Relaxed structures from a DFT study of SiH2OC(CF3)(CHC(CF3)(O)) adsorbed on Ru(0001)

They can include metastable forms and reference structures, such as a clean host or a free molecule. Learned potentials proposed many of the starting structures, and made any amorphous part.

A slab (C5F6H3O2Ru100Si), relaxed in rev-vdW-DF2 with the first 50 atoms held:
117
Lattice="13.5531 0 0 -6.7765 11.7373 0 0 0 25" pbc="T T F"
Ru 0 1.565 6
Ru 2.711 1.565 6
Ru 5.421 1.565 6
Ru 8.132 1.565 6
Ru 10.842 1.565 6
Ru -1.355 3.912 6
Ru 1.355 3.912 6
Ru 4.066 3.912 6
Ru 6.777 3.912 6
Ru 9.487 3.912 6
Ru -2.711 6.26 6
Ru 0 6.26 6
Ru 2.711 6.26 6
Ru 5.421 6.26 6
Ru 8.132 6.26 6
Ru -4.066 8.607 6
Ru -1.355 8.607 6
Ru 1.355 8.607 6
Ru 4.066 8.607 6
Ru 6.776 8.607 6
Ru -5.421 10.955 6
Ru -2.711 10.955 6
Ru 0 10.955 6
Ru 2.711 10.955 6
Ru 5.421 10.955 6
Ru 1.355 0.782 8.138
Ru 4.066 0.782 8.138
Ru 6.777 0.782 8.138
Ru 9.487 0.782 8.138
Ru 12.198 0.782 8.138
Ru 0 3.13 8.138
Ru 2.711 3.13 8.138
Ru 5.421 3.13 8.138
Ru 8.132 3.13 8.138
Ru 10.843 3.13 8.138
Ru -1.355 5.477 8.138
Ru 1.355 5.477 8.138
Ru 4.066 5.477 8.138
Ru 6.777 5.477 8.138
Ru 9.487 5.477 8.138
Ru -2.711 7.825 8.138
Ru 0 7.825 8.138
Ru 2.711 7.825 8.138
Ru 5.421 7.825 8.138
Ru 8.132 7.825 8.138
Ru -4.066 10.172 8.138
Ru -1.355 10.172 8.138
Ru 1.355 10.172 8.138
Ru 4.066 10.172 8.138
Ru 6.777 10.172 8.138
Ru -5.404 10.964 10.248
Ru -0.002 1.564 10.276
Ru 2.708 1.574 10.285
Ru 5.422 1.569 10.278
Ru 8.132 1.568 10.283
Ru 10.84 1.568 10.286
Ru -1.36 3.915 10.273
Ru 1.354 3.913 10.282
Ru 4.067 3.917 10.281
Ru 6.779 3.908 10.277
Ru 9.491 3.91 10.273
Ru -2.709 6.258 10.271
Ru -0.001 6.26 10.278
Ru 2.706 6.261 10.263
Ru 5.424 6.255 10.262
Ru 8.126 6.264 10.279
Ru -4.076 8.613 10.271
Ru -1.362 8.605 10.275
Ru 1.334 8.621 10.252
Ru 4.069 8.617 10.257
Ru 6.774 8.597 10.27
Ru 2.709 10.95 10.264
Ru 5.401 10.946 10.286
Ru -2.707 10.952 10.276
Ru -0.008 10.967 10.28
Ru 1.383 0.808 12.333
Ru 4.071 0.784 12.338
Ru 6.763 0.795 12.337
Ru 9.479 0.786 12.342
Ru 12.188 0.821 12.338
Ru -0.006 3.122 12.337
Ru 2.712 3.12 12.333
Ru 5.422 3.129 12.339
Ru 8.143 3.129 12.341
Ru 10.841 3.138 12.345
Ru 6.824 5.439 12.341
Ru -1.361 5.477 12.337
Ru 1.334 5.462 12.337
Ru 9.491 5.484 12.337
Ru -2.72 7.825 12.337
Ru -0.044 7.828 12.331
Ru -4.027 10.178 12.333
Ru -1.352 10.167 12.337
Ru 1.307 10.184 12.321
Ru 4.105 5.514 12.365
Ru 5.42 7.741 12.44
Ru 2.649 7.847 12.36
Ru 8.173 7.793 12.357
Ru 4.092 10.176 12.424
Ru 6.826 10.256 12.389
H 7.078 10.78 13.955
O 4.364 6.818 14.167
Si 6.566 8.918 14.275
C 3.157 7.454 14.384
C 3.012 8.898 14.418
C 4.109 9.869 14.578
H 2.035 9.231 14.789
F 1.973 5.407 14.882
F 2.587 11.711 14.983
O 5.25 9.341 15.218
C 2.259 6.676 15.337
H 7.527 8.46 15.322
F 11.495 0.289 15.397
C 3.738 11.094 15.414
F 1.068 7.287 15.538
F 2.853 6.519 16.535
F 3.517 10.768 16.708

A slab (C5F6H3O2Ru100Si), relaxed in rev-vdW-DF2 with the first 50 atoms held:
117
Lattice="13.5531 0 0 -6.7765 11.7373 0 0 0 25" pbc="T T F"
Ru 0 1.565 6
Ru 2.711 1.565 6
Ru 5.421 1.565 6
Ru 8.132 1.565 6
Ru 10.842 1.565 6
Ru -1.355 3.912 6
Ru 1.355 3.912 6
Ru 4.066 3.912 6
Ru 6.777 3.912 6
Ru 9.487 3.912 6
Ru -2.711 6.26 6
Ru 0 6.26 6
Ru 2.711 6.26 6
Ru 5.421 6.26 6
Ru 8.132 6.26 6
Ru -4.066 8.607 6
Ru -1.355 8.607 6
Ru 1.355 8.607 6
Ru 4.066 8.607 6
Ru 6.776 8.607 6
Ru -5.421 10.955 6
Ru -2.711 10.955 6
Ru 0 10.955 6
Ru 2.711 10.955 6
Ru 5.421 10.955 6
Ru 1.355 0.782 8.138
Ru 4.066 0.782 8.138
Ru 6.777 0.782 8.138
Ru 9.487 0.782 8.138
Ru 12.198 0.782 8.138
Ru 0 3.13 8.138
Ru 2.711 3.13 8.138
Ru 5.421 3.13 8.138
Ru 8.132 3.13 8.138
Ru 10.843 3.13 8.138
Ru -1.355 5.477 8.138
Ru 1.355 5.477 8.138
Ru 4.066 5.477 8.138
Ru 6.777 5.477 8.138
Ru 9.487 5.477 8.138
Ru -2.711 7.825 8.138
Ru 0 7.825 8.138
Ru 2.711 7.825 8.138
Ru 5.421 7.825 8.138
Ru 8.132 7.825 8.138
Ru -4.066 10.172 8.138
Ru -1.355 10.172 8.138
Ru 1.355 10.172 8.138
Ru 4.066 10.172 8.138
Ru 6.777 10.172 8.138
Ru 1.359 8.617 10.245
Ru 4.071 8.6 10.237
Ru 0.002 1.569 10.28
Ru 2.715 1.567 10.283
Ru 5.418 1.566 10.282
Ru 8.123 1.57 10.266
Ru 10.85 1.569 10.273
Ru -1.359 3.913 10.282
Ru 1.352 3.913 10.278
Ru 4.065 3.914 10.281
Ru 6.782 3.914 10.282
Ru 9.484 3.909 10.27
Ru -0.003 6.246 10.284
Ru -2.712 6.262 10.275
Ru 2.704 6.261 10.282
Ru 5.423 6.257 10.284
Ru 8.13 6.261 10.275
Ru -4.068 8.605 10.275
Ru -1.377 8.612 10.27
Ru 6.777 8.604 10.274
Ru 2.709 10.944 10.264
Ru -5.412 10.954 10.276
Ru -2.718 10.962 10.282
Ru 0.01 10.959 10.275
Ru 5.424 10.966 10.256
Ru 1.356 0.777 12.337
Ru 4.062 0.797 12.343
Ru 6.754 0.805 12.334
Ru 12.231 0.795 12.34
Ru -0.01 3.122 12.339
Ru 2.719 3.107 12.335
Ru 5.426 3.125 12.344
Ru 8.122 3.15 12.341
Ru 10.851 3.144 12.339
Ru -1.378 5.466 12.337
Ru 4.104 5.469 12.337
Ru 6.783 5.476 12.344
Ru 9.492 5.475 12.339
Ru -2.728 7.814 12.332
Ru -0.055 7.817 12.326
Ru 5.445 7.838 12.332
Ru 8.124 7.828 12.342
Ru -4.076 10.172 12.339
Ru -1.386 10.188 12.335
Ru 4.123 10.168 12.334
Ru 6.783 10.173 12.332
Ru 9.479 0.811 12.42
Ru 1.366 5.484 12.396
Ru 2.724 7.814 12.395
Ru 1.329 10.162 12.406
H 9.291 0.998 14.1
C 1.349 8.319 14.173
O 1.716 5.955 14.339
H 0.287 7.888 14.261
Si 3.519 11.267 14.345
C 2.275 7.188 14.42
C 1.351 9.766 14.533
F -1.071 9.822 14.827
O 2.455 10.286 15.213
F 4.072 6.047 15.45
F 4.266 8.211 15.373
C 0.146 10.223 15.361
H 11.142 0.064 15.451
C 3.368 7.209 15.497
F 0.094 11.566 15.466
F 0.175 9.714 16.608
F 2.818 7.302 16.73

A slab (C5F6H3O2Ru100Si), relaxed in rev-vdW-DF2 with the first 50 atoms held:
117
Lattice="13.5531 0 0 -6.7765 11.7373 0 0 0 25" pbc="T T F"
Ru 0 1.565 6
Ru 2.711 1.565 6
Ru 5.421 1.565 6
Ru 8.132 1.565 6
Ru 10.842 1.565 6
Ru -1.355 3.912 6
Ru 1.355 3.912 6
Ru 4.066 3.912 6
Ru 6.777 3.912 6
Ru 9.487 3.912 6
Ru -2.711 6.26 6
Ru 0 6.26 6
Ru 2.711 6.26 6
Ru 5.421 6.26 6
Ru 8.132 6.26 6
Ru -4.066 8.607 6
Ru -1.355 8.607 6
Ru 1.355 8.607 6
Ru 4.066 8.607 6
Ru 6.776 8.607 6
Ru -5.421 10.955 6
Ru -2.711 10.955 6
Ru 0 10.955 6
Ru 2.711 10.955 6
Ru 5.421 10.955 6
Ru 1.355 0.782 8.138
Ru 4.066 0.782 8.138
Ru 6.777 0.782 8.138
Ru 9.487 0.782 8.138
Ru 12.198 0.782 8.138
Ru 0 3.13 8.138
Ru 2.711 3.13 8.138
Ru 5.421 3.13 8.138
Ru 8.132 3.13 8.138
Ru 10.843 3.13 8.138
Ru -1.355 5.477 8.138
Ru 1.355 5.477 8.138
Ru 4.066 5.477 8.138
Ru 6.777 5.477 8.138
Ru 9.487 5.477 8.138
Ru -2.711 7.825 8.138
Ru 0 7.825 8.138
Ru 2.711 7.825 8.138
Ru 5.421 7.825 8.138
Ru 8.132 7.825 8.138
Ru -4.066 10.172 8.138
Ru -1.355 10.172 8.138
Ru 1.355 10.172 8.138
Ru 4.066 10.172 8.138
Ru 6.777 10.172 8.138
Ru -0.004 6.242 10.247
Ru -1.373 8.627 10.24
Ru 0 1.567 10.279
Ru 2.705 1.561 10.276
Ru 5.424 1.562 10.278
Ru 8.135 1.561 10.263
Ru 10.839 1.567 10.283
Ru -1.353 3.907 10.281
Ru 1.361 3.921 10.27
Ru 4.063 3.909 10.274
Ru 6.781 3.922 10.278
Ru 9.491 3.915 10.274
Ru -2.717 6.26 10.271
Ru 2.716 6.252 10.285
Ru 5.419 6.255 10.285
Ru 8.132 6.259 10.28
Ru -4.076 8.608 10.271
Ru 1.351 8.605 10.26
Ru 4.067 8.612 10.281
Ru 6.773 8.606 10.28
Ru -5.424 10.956 10.278
Ru -2.713 10.964 10.284
Ru -0.005 10.958 10.273
Ru 2.718 10.962 10.264
Ru 5.422 10.958 10.282
Ru 1.343 0.762 12.335
Ru 4.067 0.752 12.332
Ru 6.778 0.782 12.327
Ru 9.497 0.804 12.34
Ru 12.204 0.792 12.345
Ru -0.014 3.139 12.34
Ru 5.477 3.108 12.323
Ru 8.156 3.127 12.33
Ru 10.852 3.133 12.342
Ru -1.364 5.473 12.334
Ru 6.813 5.492 12.342
Ru 9.495 5.478 12.34
Ru -2.724 7.828 12.329
Ru -0.089 7.818 12.301
Ru 2.714 7.833 12.341
Ru 5.443 7.845 12.337
Ru 8.131 7.83 12.34
Ru -4.066 10.167 12.336
Ru -1.378 10.187 12.341
Ru 4.108 10.197 12.335
Ru 6.776 10.17 12.344
Ru 2.707 3.123 12.364
Ru 1.347 5.548 12.41
Ru 1.377 10.203 12.419
Ru 4.114 5.454 12.48
H 1.696 10.258 14.098
O 3.054 3.294 14.346
Si 0.774 8.745 14.269
C 1.971 6.178 14.422
C 3.829 4.365 14.526
C 3.389 5.718 14.537
O 2.121 7.639 14.506
F 5.703 2.929 14.917
H 4.039 6.419 15.072
C 5.051 4.045 15.389
F 5.961 5.043 15.448
F 0.871 4.408 15.607
C 1.085 5.736 15.593
F -0.136 6.346 15.564
H 0.295 9.089 15.637
F 4.671 3.76 16.649
F 1.648 6.071 16.788

A slab (C5F6H3O2Ru100Si), relaxed in rev-vdW-DF2 with the first 50 atoms held:
117
Lattice="13.5531 0 0 -6.7765 11.7373 0 0 0 25" pbc="T T F"
Ru 0 1.565 6
Ru 2.711 1.565 6
Ru 5.421 1.565 6
Ru 8.132 1.565 6
Ru 10.842 1.565 6
Ru -1.355 3.912 6
Ru 1.355 3.912 6
Ru 4.066 3.912 6
Ru 6.777 3.912 6
Ru 9.487 3.912 6
Ru -2.711 6.26 6
Ru 0 6.26 6
Ru 2.711 6.26 6
Ru 5.421 6.26 6
Ru 8.132 6.26 6
Ru -4.066 8.607 6
Ru -1.355 8.607 6
Ru 1.355 8.607 6
Ru 4.066 8.607 6
Ru 6.776 8.607 6
Ru -5.421 10.955 6
Ru -2.711 10.955 6
Ru 0 10.955 6
Ru 2.711 10.955 6
Ru 5.421 10.955 6
Ru 1.355 0.782 8.138
Ru 4.066 0.782 8.138
Ru 6.777 0.782 8.138
Ru 9.487 0.782 8.138
Ru 12.198 0.782 8.138
Ru 0 3.13 8.138
Ru 2.711 3.13 8.138
Ru 5.421 3.13 8.138
Ru 8.132 3.13 8.138
Ru 10.843 3.13 8.138
Ru -1.355 5.477 8.138
Ru 1.355 5.477 8.138
Ru 4.066 5.477 8.138
Ru 6.777 5.477 8.138
Ru 9.487 5.477 8.138
Ru -2.711 7.825 8.138
Ru 0 7.825 8.138
Ru 2.711 7.825 8.138
Ru 5.421 7.825 8.138
Ru 8.132 7.825 8.138
Ru -4.066 10.172 8.138
Ru -1.355 10.172 8.138
Ru 1.355 10.172 8.138
Ru 4.066 10.172 8.138
Ru 6.777 10.172 8.138
Ru -0.012 6.259 10.25
Ru -0.007 1.561 10.27
Ru 2.707 1.567 10.267
Ru 5.429 1.575 10.284
Ru 8.12 1.568 10.276
Ru 10.847 1.565 10.269
Ru -1.364 3.919 10.272
Ru 1.361 3.917 10.268
Ru 4.061 3.912 10.284
Ru 6.777 3.906 10.274
Ru 9.484 3.908 10.286
Ru -2.715 6.26 10.277
Ru 2.714 6.27 10.252
Ru 5.421 6.256 10.273
Ru 8.139 6.261 10.276
Ru -4.069 8.61 10.277
Ru -1.357 8.611 10.271
Ru 1.355 8.613 10.273
Ru 4.064 8.615 10.272
Ru 6.771 8.609 10.277
Ru -5.425 10.948 10.275
Ru -2.704 10.943 10.273
Ru 0.001 10.958 10.277
Ru 2.709 10.954 10.275
Ru 5.416 10.959 10.28
Ru 4.095 0.733 12.315
Ru 1.328 0.75 12.327
Ru 6.796 0.772 12.344
Ru 9.489 0.781 12.337
Ru 12.176 0.763 12.336
Ru 8.151 3.107 12.343
Ru 10.812 3.129 12.339
Ru -1.373 5.498 12.333
Ru 1.342 5.518 12.342
Ru 6.819 5.496 12.324
Ru 9.508 5.479 12.335
Ru -2.705 7.824 12.336
Ru 0.001 7.82 12.333
Ru 5.423 7.849 12.325
Ru 8.138 7.838 12.327
Ru 2.688 7.853 12.33
Ru -4.068 10.145 12.324
Ru -1.343 10.152 12.334
Ru 1.353 10.176 12.341
Ru 4.064 10.173 12.343
Ru 6.77 10.157 12.339
Ru 2.717 3.048 12.383
Ru -0.033 3.12 12.419
Ru 4.07 5.503 12.357
Ru 5.396 3.154 12.502
H -0.156 2.948 14.107
O 4.405 5.402 14.346
Si 0.92 4.365 14.364
C 3.042 2.765 14.508
C 4.522 2.985 14.581
C 5.101 4.282 14.553
F 3.626 0.443 14.817
F 1.485 0.945 14.91
F 7.078 5.569 14.938
H 5.118 2.224 15.093
C 2.737 1.433 15.194
O 2.229 3.706 15.198
C 6.335 4.519 15.422
F 7.157 3.449 15.506
H 0.124 4.905 15.507
F 2.817 1.509 16.53
F 5.969 4.855 16.675
